Relaxed surfaces of Mg3Ag2Cd3 (P-62m)

Miller indices refer to the conventional cell with roughly a = 7.5 Å, c = 3.4 Å. A slab's termination, or an adsorbate's site, needn't be the most stable one. Unless it was free, the lattice is the bulk crystal's, which may come from another functional.

A (11-21) slab (8 Ag, 12 Cd and 12 Mg atoms), relaxed in r2SCAN with the first 16 atoms held:
32
Lattice="8.1493 0 0 -2.0061 7.8985 0 0 0 23.2002" pbc="T T F"
Ag 5.454 0.027 9.689
Ag -1.317 5.292 9.689
Mg 5.529 2.82 9.914
Mg 1.372 6.053 9.914
Cd 2.853 1.24 10.265
Cd 0.499 3.071 10.265
Mg 6.137 7.89 10.481
Cd 4.232 5.442 11.023
Ag 6.833 1.8 12.177
Ag 0.062 7.066 12.177
Mg 6.908 4.593 12.403
Mg 2.752 7.827 12.403
Cd 4.232 3.013 12.754
Cd 1.878 4.844 12.754
Mg 1.372 1.765 12.97
Cd 5.611 7.215 13.512
Ag 5.601 3.614 7.336
Ag 2.124 6.319 7.336
Mg 4.227 1.16 7.419
Mg 0.084 4.383 7.419
Cd 7.401 1.423 7.692
Cd -0.443 7.523 7.692
Mg 4.892 6.29 7.868
Cd 2.92 3.754 8.319
Ag 3.359 0.735 14.725
Ag -0.114 3.437 14.725
Mg 5.96 1.617 14.995
Mg 0.1 6.175 14.995
Cd 5.483 4.672 15.205
Cd 3.178 6.464 15.205
Mg 2.689 3.457 15.378
Cd 0.717 0.922 15.747

A (11-21) slab (8 Ag, 12 Cd and 12 Mg atoms), relaxed in r2SCAN with the first 16 atoms held:
32
Lattice="8.1493 0 0 -2.0061 7.8985 0 0 0 23.2002" pbc="T T F"
Ag 5.601 3.614 6.086
Ag 2.124 6.319 6.086
Mg 4.227 1.16 6.169
Mg 0.084 4.383 6.169
Cd 7.401 1.423 6.442
Cd -0.443 7.523 6.442
Mg 4.892 6.29 6.618
Cd 2.92 3.754 7.069
Ag 5.454 0.027 8.439
Ag -1.317 5.292 8.439
Mg 5.529 2.82 8.664
Mg 1.372 6.053 8.664
Cd 2.853 1.24 9.015
Cd 0.499 3.071 9.015
Mg 6.137 7.89 9.231
Cd 4.232 5.442 9.773
Ag 6.795 1.755 10.994
Ag 0.028 7.018 10.994
Mg 6.845 4.55 11.143
Mg 2.725 7.755 11.143
Cd 4.16 2.885 11.474
Cd 1.772 4.742 11.474
Mg 1.369 1.76 11.616
Cd 5.572 7.164 12.305
Ag 3.296 0.648 13.434
Ag -0.183 3.354 13.434
Mg 5.886 1.534 13.778
Mg 0.038 6.083 13.778
Cd 5.411 4.577 13.931
Cd 3.105 6.372 13.931
Mg 2.622 3.371 14.107
Cd 0.682 0.877 14.462

A (11-21) slab (8 Ag, 12 Cd and 12 Mg atoms), relaxed in r2SCAN with the first 16 atoms held:
32
Lattice="8.1493 0 0 -2.0061 7.8985 0 0 0 23.2002" pbc="T T F"
Cd 0.717 0.922 6.203
Mg 2.689 3.457 6.572
Cd 5.483 4.672 6.745
Cd 3.178 6.464 6.745
Mg 5.96 1.617 6.956
Mg 0.1 6.175 6.956
Ag 3.359 0.735 7.225
Ag -0.114 3.437 7.225
Cd 5.611 7.215 8.439
Mg 1.372 1.765 8.98
Cd 4.232 3.013 9.196
Cd 1.878 4.844 9.196
Mg 6.908 4.593 9.548
Mg 2.752 7.827 9.548
Ag 6.833 1.8 9.773
Ag 0.062 7.066 9.773
Cd 4.294 5.521 10.909
Mg 0.082 0.106 11.533
Cd 2.916 1.34 11.704
Cd 0.581 3.156 11.704
Mg 5.548 2.87 11.967
Mg 1.415 6.084 11.967
Ag 5.528 0.072 12.295
Ag -1.291 5.376 12.295
Cd 3.01 3.87 13.642
Mg 4.983 6.407 14.141
Cd 7.484 1.538 14.252
Cd -0.352 7.633 14.252
Mg 4.314 1.279 14.539
Mg 0.178 4.496 14.539
Ag 5.701 3.719 14.551
Ag 2.202 6.441 14.551

A (11-21) slab with H added as an adsorbate (8 Ag, 12 Cd, 1 H and 12 Mg atoms), relaxed in r2SCAN with the first 16 atoms held:
33
Lattice="8.1493 0 0 -2.0061 7.8985 0 0 0 23.2002" pbc="T T F"
Cd 0.717 0.922 6.203
Mg 2.689 3.457 6.572
Cd 5.483 4.672 6.745
Cd 3.178 6.464 6.745
Mg 5.96 1.617 6.956
Mg 0.1 6.175 6.956
Ag 3.359 0.735 7.225
Ag -0.114 3.437 7.225
Cd 5.611 7.215 8.439
Mg 1.372 1.765 8.98
Cd 4.232 3.013 9.196
Cd 1.878 4.844 9.196
Mg 6.908 4.593 9.548
Mg 2.752 7.827 9.548
Ag 6.833 1.8 9.773
Ag 0.062 7.066 9.773
Cd 4.279 5.493 10.963
Mg 0.116 0.095 11.539
Cd 0.592 3.184 11.692
Cd 2.912 1.328 11.77
Mg 5.544 2.871 11.978
Mg 1.425 6.127 12.063
Ag 5.578 0.119 12.157
Ag -1.326 5.354 12.323
Cd 2.955 3.772 13.7
Cd 7.597 1.609 14.196
Mg 4.921 6.435 14.171
Cd -0.336 7.606 14.318
Mg 4.482 1.121 14.581
Ag 5.658 3.682 14.57
Mg 0.112 4.528 14.597
Ag 2.167 6.308 14.758
H 3.5 7.341 15.396

A (11-21) slab with H added as an adsorbate (8 Ag, 12 Cd, 1 H and 12 Mg atoms), relaxed in r2SCAN with the first 16 atoms held:
33
Lattice="8.1493 0 0 -2.0061 7.8985 0 0 0 23.2002" pbc="T T F"
Cd 0.717 0.922 6.203
Mg 2.689 3.457 6.572
Cd 5.483 4.672 6.745
Cd 3.178 6.464 6.745
Mg 5.96 1.617 6.956
Mg 0.1 6.175 6.956
Ag 3.359 0.735 7.225
Ag -0.114 3.437 7.225
Cd 5.611 7.215 8.439
Mg 1.372 1.765 8.98
Cd 4.232 3.013 9.196
Cd 1.878 4.844 9.196
Mg 6.908 4.593 9.548
Mg 2.752 7.827 9.548
Ag 6.833 1.8 9.773
Ag 0.062 7.066 9.773
Cd 4.295 5.505 10.935
Mg 0.041 0.063 11.5
Cd 0.567 3.112 11.676
Cd 2.879 1.299 11.775
Mg 5.542 2.841 11.981
Mg 1.403 6.042 11.974
Ag 5.485 0.042 12.298
Ag -1.295 5.325 12.336
Cd 3.008 3.851 13.685
Mg 4.885 6.34 14.138
Cd -0.52 7.51 14.215
Cd 7.414 1.452 14.3
Mg 0.192 4.32 14.525
Mg 4.369 1.263 14.563
Ag 5.695 3.687 14.584
Ag 2.128 6.369 14.623
H 1.226 7.794 15.42
